Relaxed structures: Pm-3n Nb3Sn(100) on Fd-3m La2Sn2O7(100)

2 cells of Nb3Sn(100) on 1 of La2Sn2O7(100), with [01-1] along [011]; the film is strained by +1.2% and +1.2% in the plane and −0.8% along its normal. The learned potential PET-MAD placed the film on the substrate, for up to three pairs of terminations. DFT then relaxed up to 6 Å on each side of the interface, with the rest of the substrate held and the rest of the film rigid, and the same atoms of each slab alone.

The interface (14 La, 30 Nb, 49 O and 24 Sn atoms), relaxed in r2SCAN+rVV10:
117
Lattice="7.5693 0 0 0 7.5693 0 0 0 46.08" pbc="T T F"
O 2.371 5.312 6.734
La 0.355 5.143 7.949
Sn 3.703 5.51 8.118
O 5.357 4.564 8.7
O 4.165 7.289 8.805
O 0.045 7.038 8.978
O 2.5 2.347 9.313
O 2.227 5.332 9.441
O 0.009 3.722 9.807
La 2.046 0.318 10.107
La 5.886 7.566 10.436
Sn 1.935 3.702 10.644
Sn 5.741 3.844 10.614
O 3.889 3.81 11.437
O 3.84 0.027 11.726
O 6.057 2.164 11.695
O 6.036 5.465 11.739
O 1.599 2.163 11.927
O 1.573 5.165 12.009
O 0.005 0 12.34
La 3.709 5.725 13.124
La 3.775 1.84 13.176
Sn 0.015 1.865 13.195
Sn 0.011 5.699 13.19
O 0 3.785 14.03
O 1.554 1.554 14.508
O 6.015 1.554 14.508
O 3.785 3.785 14.508
O 1.554 6.015 14.508
O 6.015 6.015 14.508
O 3.785 0 14.986
Sn 1.892 0 15.846
Sn 5.677 0 15.846
La 1.892 3.785 15.846
La 5.677 3.785 15.846
O 0 0 16.706
O 2.23 1.554 17.184
O 5.339 1.554 17.184
O 0 3.785 17.184
O 2.23 6.015 17.184
O 5.339 6.015 17.184
O 3.785 3.785 17.662
La 0 1.892 18.522
Sn 3.785 1.892 18.522
La 0 5.677 18.522
Sn 3.785 5.677 18.522
O 3.785 0 19.382
O 0 0 19.86
O 2.23 2.23 19.86
O 5.339 2.23 19.86
O 2.23 5.339 19.86
O 5.339 5.339 19.86
O 0 3.785 20.338
Sn 5.681 3.772 21.148
La 5.662 0.058 21.209
Sn 1.877 3.785 21.206
La 1.885 0.017 21.257
O 3.787 3.733 22.059
O 6.081 2.245 22.44
O 6.056 5.337 22.421
O 1.532 2.221 22.517
O 1.558 5.368 22.599
O 3.791 7.564 22.656
O 7.487 7.562 23.062
La 3.953 5.504 23.731
Sn 7.544 1.944 23.861
Sn 7.496 5.658 23.871
La 3.733 1.88 24.057
O 0.402 3.818 24.774
O 1.543 1.239 25.055
O 5.882 1.918 25.061
O 5.836 5.566 25.053
O 3.522 3.777 25.451
O 0.906 6.197 25.69
Nb 2.115 4.705 26.366
La 6.065 3.72 26.495
Nb 1.251 0.319 26.719
Sn 3.876 7.004 26.925
O 0.232 1.934 27.282
Nb 1.322 2.957 28.912
Sn 0.389 5.754 28.879
Nb 7.026 1.059 29.036
Sn 4.186 2.087 28.974
Nb 3.18 4.92 28.964
Nb 5.296 6.735 29.201
Nb 2.248 0.163 30.011
Nb 6.06 3.953 30.146
Nb 3.16 3.015 31.523
Nb 1.341 4.869 31.544
Nb 6.989 6.809 31.485
Nb 5.129 1.095 31.598
Sn 0.374 2.067 31.556
Sn 4.115 5.845 31.596
Nb 2.263 0.2 32.811
Nb 6.043 3.975 32.83
Nb 6.962 1.138 34.151
Sn 4.131 2.091 34.151
Nb 1.301 3.047 34.153
Nb 3.177 4.922 34.151
Sn 0.347 5.876 34.151
Nb 5.086 6.831 34.153
Nb 2.237 0.199 35.478
Nb 6.022 3.983 35.478
Sn 0.345 2.09 36.668
Sn 4.129 5.875 36.668
Nb 5.085 1.135 36.821
Nb 3.173 3.047 36.824
Nb 1.3 4.92 36.821
Nb 6.957 6.832 36.824
Nb 2.238 0.198 38.187
Nb 6.023 3.982 38.187
Nb 7.025 1.193 39.189
Nb 1.244 2.989 39.187
Nb 3.24 4.977 39.189
Nb 5.028 6.773 39.187
Sn 4.133 2.088 39.504
Sn 0.348 5.873 39.504

The strained slab of Pm-3n Nb3Sn(100) alone (30 Nb and 10 Sn atoms), relaxed in r2SCAN+rVV10:
40
Lattice="7.5693 0 0 0 7.5693 0 0 0 25.6" pbc="T T F"
Nb 4.624 4.598 6.883
Nb 2.03 7.191 6.899
Sn 3.346 2.096 7.911
Sn 7.125 5.876 7.911
Nb 6.244 1.203 8.231
Nb 0.449 2.979 8.232
Nb 2.38 4.914 8.318
Nb 4.308 6.842 8.318
Nb 1.406 0.247 9.303
Nb 5.288 3.934 9.291
Nb 4.311 1.138 10.693
Nb 2.391 3.04 10.704
Nb 0.515 4.911 10.692
Nb 6.182 6.831 10.704
Sn 7.133 2.089 10.802
Sn 3.351 5.871 10.817
Nb 1.469 0.182 12.03
Nb 5.231 3.989 12.029
Nb 6.186 1.126 13.341
Sn 3.356 2.08 13.341
Nb 0.525 3.035 13.343
Nb 2.401 4.911 13.341
Sn 7.14 5.864 13.341
Nb 4.31 6.82 13.343
Nb 1.461 0.187 14.668
Nb 5.246 3.972 14.668
Sn 7.138 2.079 15.858
Sn 3.353 5.863 15.858
Nb 4.309 1.123 16.011
Nb 2.397 3.036 16.013
Nb 0.524 4.908 16.011
Nb 6.181 6.82 16.013
Nb 1.462 0.186 17.377
Nb 5.247 3.971 17.377
Nb 6.249 1.181 18.379
Nb 0.468 2.977 18.377
Nb 2.465 4.966 18.379
Nb 4.253 6.762 18.377
Sn 3.357 2.077 18.694
Sn 7.142 5.861 18.694

The interface (14 La, 30 Nb, 49 O and 24 Sn atoms), relaxed in r2SCAN+rVV10:
117
Lattice="7.5693 0 0 0 7.5693 0 0 0 44.8" pbc="T T F"
Sn 3.788 1.858 6.828
La 7.564 5.153 6.857
O 3.788 7.557 7.388
O 7.568 7.235 7.619
O 2.194 2.33 7.867
O 5.38 2.328 7.871
O 1.998 5.298 7.912
O 5.567 5.295 7.912
O 0 3.703 8.656
La 1.86 7.494 8.954
La 5.706 7.495 8.96
Sn 1.9 3.805 9.298
Sn 5.671 3.805 9.301
O 3.785 3.799 10.103
O 3.782 7.556 10.423
O 1.6 2.229 10.592
O 5.968 2.231 10.593
O 1.589 5.351 10.623
O 5.979 5.352 10.62
O 7.565 0.002 10.981
La 3.782 1.855 11.818
La 3.783 5.716 11.842
Sn -0.001 1.875 11.854
Sn 0 5.702 11.876
O 0 3.785 12.739
O 1.554 1.554 13.217
O 6.015 1.554 13.217
O 3.785 3.785 13.217
O 1.554 6.015 13.217
O 6.015 6.015 13.217
O 3.785 0 13.695
Sn 1.892 0 14.555
Sn 5.677 0 14.555
La 1.892 3.785 14.555
La 5.677 3.785 14.555
O 0 0 15.415
O 2.23 1.554 15.893
O 5.339 1.554 15.893
O 0 3.785 15.893
O 2.23 6.015 15.893
O 5.339 6.015 15.893
O 3.785 3.785 16.371
La 0 1.892 17.231
Sn 3.785 1.892 17.231
La 0 5.677 17.231
Sn 3.785 5.677 17.231
O 3.785 0 18.091
O 0 0 18.569
O 2.23 2.23 18.569
O 5.339 2.23 18.569
O 2.23 5.339 18.569
O 5.339 5.339 18.569
O 0 3.785 19.047
La 1.929 7.556 19.824
La 5.643 0.001 19.857
Sn 1.901 3.785 19.853
Sn 5.672 3.792 19.888
O 3.777 3.786 20.793
O 1.624 2.221 21.23
O 1.55 5.344 21.16
O 5.977 2.267 21.305
O 5.958 5.369 21.264
O 3.775 7.546 21.313
O 7.526 0.061 21.663
Sn 0.062 1.927 22.497
Sn 0.003 5.743 22.456
La 3.739 1.92 22.55
La 3.669 5.614 22.598
O 7.559 3.838 23.194
O 1.603 6.25 23.588
O 6.173 1.512 24.049
O 1.593 1.698 23.968
O 6.102 6.136 24.042
O 3.705 3.697 24.188
O 3.87 7.551 24.368
La 5.993 3.862 24.88
Sn 1.653 7.558 25.107
Nb 5.53 0.115 25.269
Nb 2.513 3.051 25.774
Sn 7.521 1.757 27.399
Sn 3.736 5.417 27.373
Nb 4.613 2.565 27.497
Nb 0.825 6.425 27.516
Nb 2.768 0.739 27.582
Nb 6.558 4.534 27.806
Nb 5.646 7.336 28.48
Nb 1.825 3.616 28.634
Nb 0.925 0.772 30.037
Sn 3.759 1.704 30.111
Nb 6.586 2.669 30.083
Nb 4.712 4.527 30.068
Nb 2.815 6.441 30.055
Sn -0.001 5.535 30.174
Nb 1.848 3.593 31.364
Nb 5.636 7.371 31.359
Nb 2.806 0.74 32.694
Sn 7.545 1.694 32.694
Nb 4.715 2.649 32.696
Nb 6.59 4.524 32.694
Sn 3.76 5.478 32.694
Nb 0.93 6.434 32.696
Nb 1.866 3.585 34.021
Nb 5.65 7.37 34.021
Sn 3.758 1.692 35.211
Sn 7.542 5.477 35.211
Nb 0.929 0.737 35.363
Nb 6.586 2.649 35.366
Nb 4.713 4.522 35.363
Nb 2.801 6.434 35.366
Nb 1.867 3.584 36.73
Nb 5.652 7.369 36.73
Nb 2.869 0.795 37.732
Nb 4.657 2.591 37.73
Nb 6.654 4.58 37.732
Nb 0.873 6.376 37.73
Sn 7.546 1.69 38.047
Sn 3.762 5.475 38.047

The slab of Fd-3m La2Sn2O7(100) alone (14 La, 49 O and 14 Sn atoms), relaxed in r2SCAN+rVV10:
77
Lattice="7.5693 0 0 0 7.5693 0 0 0 32" pbc="T T F"
Sn 3.788 1.858 6.958
La 7.564 5.153 6.987
O 3.788 7.557 7.518
O 7.568 7.235 7.748
O 2.194 2.33 7.997
O 5.38 2.328 8.001
O 1.998 5.298 8.041
O 5.567 5.295 8.042
O 0 3.703 8.786
La 1.86 7.494 9.084
La 5.706 7.495 9.089
Sn 1.9 3.805 9.428
Sn 5.671 3.805 9.43
O 3.785 3.799 10.233
O 3.782 7.556 10.552
O 1.6 2.229 10.722
O 5.968 2.231 10.723
O 5.979 5.352 10.75
O 1.589 5.351 10.752
O 7.565 0.002 11.111
La 3.782 1.855 11.948
Sn -0.001 1.875 11.983
Sn 0 5.702 12.005
La 3.783 5.716 11.972
O 0 3.785 12.868
O 1.554 1.554 13.347
O 6.015 1.554 13.347
O 3.785 3.785 13.347
O 1.554 6.015 13.347
O 6.015 6.015 13.347
O 3.785 0 13.825
Sn 1.892 0 14.685
Sn 5.677 0 14.685
La 1.892 3.785 14.685
La 5.677 3.785 14.685
O 0 0 15.545
O 2.23 1.554 16.023
O 5.339 1.554 16.023
O 0 3.785 16.023
O 2.23 6.015 16.023
O 5.339 6.015 16.023
O 3.785 3.785 16.501
La 0 1.892 17.361
Sn 3.785 1.892 17.361
La 0 5.677 17.361
Sn 3.785 5.677 17.361
O 3.785 0 18.221
O 0 0 18.699
O 2.23 2.23 18.699
O 5.339 2.23 18.699
O 2.23 5.339 18.699
O 5.339 5.339 18.699
O 0 3.785 19.177
La 5.554 0 19.917
Sn 5.682 3.784 20.015
La 1.932 0 20.081
Sn 1.911 3.785 20.058
O 3.824 3.784 20.915
O 6.061 2.099 21.241
O 6.061 5.47 21.241
O 3.807 0 21.386
O 1.551 2.209 21.388
O 1.551 5.361 21.389
O 0.568 0 22.485
Sn 7.512 1.94 22.653
Sn 7.512 5.63 22.653
La 3.894 1.936 22.871
La 3.894 5.633 22.869
O 7.487 3.785 23.222
O 5.965 1.748 23.971
O 5.963 5.823 23.969
O 4.118 3.785 24.247
O 3.401 7.568 24.213
Sn 1.493 0 24.494
O 1.122 1.873 24.497
O 1.116 5.698 24.501
La 6.151 3.786 25.076

The interface (14 La, 30 Nb, 49 O and 24 Sn atoms), relaxed in r2SCAN+rVV10:
117
Lattice="7.5693 0 0 0 7.5693 0 0 0 44.8" pbc="T T F"
Sn 3.788 1.858 6.822
La 7.564 5.153 6.851
O 3.788 7.557 7.383
O 7.568 7.235 7.613
O 2.194 2.33 7.861
O 5.38 2.328 7.865
O 1.998 5.298 7.906
O 5.567 5.295 7.906
O 0 3.703 8.65
La 1.86 7.494 8.948
La 5.706 7.495 8.954
Sn 1.9 3.805 9.292
Sn 5.671 3.805 9.295
O 3.785 3.799 10.097
O 3.782 7.556 10.417
O 1.6 2.229 10.586
O 5.968 2.231 10.587
O 1.589 5.351 10.617
O 5.979 5.352 10.614
O 7.565 0.002 10.975
Sn -0.001 1.875 11.848
La 3.782 1.855 11.812
La 3.783 5.716 11.836
Sn 0 5.702 11.87
O 0 3.785 12.733
O 1.554 1.554 13.211
O 6.015 1.554 13.211
O 3.785 3.785 13.211
O 1.554 6.015 13.211
O 6.015 6.015 13.211
O 3.785 0 13.689
Sn 1.892 0 14.549
Sn 5.677 0 14.549
La 1.892 3.785 14.549
La 5.677 3.785 14.549
O 0 0 15.409
O 2.23 1.554 15.887
O 5.339 1.554 15.887
O 0 3.785 15.887
O 2.23 6.015 15.887
O 5.339 6.015 15.887
O 3.785 3.785 16.365
La 0 1.892 17.225
Sn 3.785 1.892 17.225
La 0 5.677 17.225
Sn 3.785 5.677 17.225
O 3.785 0 18.085
O 0 0 18.563
O 2.23 2.23 18.563
O 5.339 2.23 18.563
O 2.23 5.339 18.563
O 5.339 5.339 18.563
O 0 3.785 19.041
La 1.928 0.007 19.809
Sn 1.899 3.782 19.848
La 5.643 7.562 19.845
Sn 5.682 3.783 19.899
O 3.781 3.796 20.762
O 1.546 2.197 21.119
O 5.96 2.187 21.222
O 1.652 5.384 21.218
O 3.777 7.486 21.266
O 5.979 5.228 21.493
O 7.494 7.5 21.61
Sn 7.564 1.808 22.433
La 3.696 1.901 22.518
La 3.693 5.61 22.56
Sn 0.163 5.711 22.561
O 0.185 3.723 23.095
O 1.575 1.154 23.491
O 5.994 1.635 23.945
O 1.75 5.746 24.015
O 3.992 0.016 24.128
O 3.66 3.473 24.362
O 6.714 6.202 24.358
La 6.011 3.923 24.541
Sn 2.095 7.551 24.996
Nb 5.147 0.878 25.687
Nb 3.253 3.017 26.29
Nb 1.422 4.85 26.37
Nb 6.946 6.693 26.368
Sn 0.368 2.079 26.533
Sn 4.185 5.817 26.652
Nb 2.238 0.111 27.654
Nb 6.097 3.957 27.655
Sn 4.213 1.978 28.897
Nb 7.03 1.018 29.045
Nb 1.392 2.953 29.049
Sn 0.424 5.777 29.002
Nb 3.212 4.789 29.079
Nb 5.181 6.754 29.093
Nb 2.293 0.13 30.315
Nb 6.078 3.9 30.29
Nb 5.14 1.043 31.624
Sn 0.4 2.001 31.625
Nb 3.23 2.956 31.624
Nb 1.355 4.828 31.624
Sn 4.185 5.785 31.625
Nb 7.015 6.741 31.624
Nb 2.294 0.109 32.936
Nb 6.078 3.894 32.936
Sn 4.186 2.001 34.173
Sn 0.401 5.785 34.173
Nb 7.015 1.046 34.301
Nb 1.356 2.958 34.301
Nb 3.231 4.831 34.301
Nb 5.141 6.742 34.301
Nb 2.295 0.11 35.605
Nb 6.079 3.894 35.605
Nb 5.083 1.104 36.759
Nb 3.293 2.897 36.765
Nb 1.299 4.889 36.759
Nb 7.077 6.682 36.765
Sn 0.401 2 37.069
Sn 4.186 5.785 37.069
Nb 2.292 0.109 38.015
Nb 6.077 3.893 38.015

The strained slab of Pm-3n Nb3Sn(100) alone (30 Nb and 10 Sn atoms), relaxed in r2SCAN+rVV10:
40
Lattice="7.5693 0 0 0 7.5693 0 0 0 25.6" pbc="T T F"
Sn 0.392 1.981 6.889
Sn 4.177 5.766 6.889
Nb 5.194 0.966 7.299
Nb 3.162 2.998 7.299
Nb 1.41 4.75 7.299
Nb 6.946 6.784 7.299
Nb 2.291 0.096 8.279
Nb 6.076 3.88 8.279
Nb 7.004 1.024 9.637
Nb 1.368 2.958 9.614
Nb 3.22 4.809 9.637
Nb 5.153 6.742 9.614
Sn 4.19 1.994 9.749
Sn 0.405 5.779 9.749
Nb 2.298 0.104 10.95
Nb 6.083 3.888 10.95
Nb 5.15 1.043 12.282
Sn 0.41 2.001 12.283
Nb 3.24 2.956 12.282
Nb 1.366 4.828 12.282
Sn 4.195 5.785 12.283
Nb 7.025 6.741 12.282
Nb 2.304 0.109 13.594
Nb 6.089 3.893 13.594
Sn 4.196 2.001 14.831
Sn 0.412 5.785 14.831
Nb 7.026 1.046 14.959
Nb 1.367 2.958 14.959
Nb 3.241 4.831 14.959
Nb 5.151 6.742 14.959
Nb 2.305 0.11 16.263
Nb 6.09 3.894 16.263
Nb 5.094 1.104 17.417
Nb 3.303 2.897 17.423
Nb 1.309 4.889 17.417
Nb 7.088 6.682 17.423
Sn 0.411 2 17.727
Sn 4.196 5.785 17.727
Nb 2.303 0.108 18.673
Nb 6.087 3.893 18.673
